Relaxed point defects in GdNiZn (P-62m)

Each is one defect in a periodic cell, named by the atoms that it adds and removes. Nearby atoms may have rearranged, and its site needn't be the most stable one. Unless it was free, the lattice is the bulk crystal's, which may come from another functional.

One interstitial H atom (Gd6HNi6Zn6, net moment 0.1 μB), relaxed in r2SCAN with the lattice free:
19
Lattice="3.5221 -6.0873 0 0 0 -7.5725 10.579 -6.08 11.3587" pbc="T T T"
Zn 0.844 -1.451 -5.635
H 3.528 -2.029 -3.769
Ni 7.048 -8.112 -1.992
Zn 4.362 -4.638 -1.878
Zn 0.844 -1.451 -1.904
Gd 9.064 -8.579 0.017
Ni 3.556 -6.081 0.017
Gd 6.422 -6.142 0.017
Gd 2.122 -3.551 0.017
Ni 10.582 -10.141 1.895
Zn 8.9 -6.09 1.93
Zn 4.362 -4.638 1.912
Ni 7.048 -8.112 2.026
Gd 9.214 -8.575 3.803
Gd 6.404 -6.007 3.803
Ni 10.582 -10.141 5.712
Zn 8.9 -6.09 5.676
Gd 12.617 -9.747 7.589
Ni 10.561 -6.099 7.589
